Relaxed structures: Fe3Sn2 with Ni on 1 of 12 Fe sites

The cell and atoms relaxed within their starting symmetry. The learned potential PET-MAD chose the sites of any additives.

The crystal (Fe11NiSn8), relaxed in r2SCAN:
{"group": "Cm", "cell": {"a": 13.616, "b": 5.283, "c": 9.337, "beta": 101.96}, "sites": [["Fe", "2a", 0.1662, 0.5, 0.0605], ["Fe", "2a", 0.1682, 0, 0.5582], ["Fe", "2a", 0.3319, 0.5, 0.4445], ["Fe", "4b", 0.1702, 0.2583, 0.2962], ["Fe", "4b", 0.1723, 0.2434, 0.7973], ["Fe", "4b", 0.3275, 0.2425, 0.6981], ["Fe", "4b", 0.3283, 0.2639, 0.2047], ["Ni", "2a", 0.339, 0, 0.9486], ["Sn", "2a", 0.0025, 0.5, 0.8358], ["Sn", "2a", 0.0039, 0, 0.3351], ["Sn", "2a", 0.1541, 0.5, 0.5455], ["Sn", "2a", 0.1639, 0, 0.0451], ["Sn", "2a", 0.3398, 0.5, 0.9517], ["Sn", "2a", 0.3435, 0, 0.4517], ["Sn", "2a", 0.4937, 0, 0.1636], ["Sn", "2a", 0.4965, 0.5, 0.6672]]}
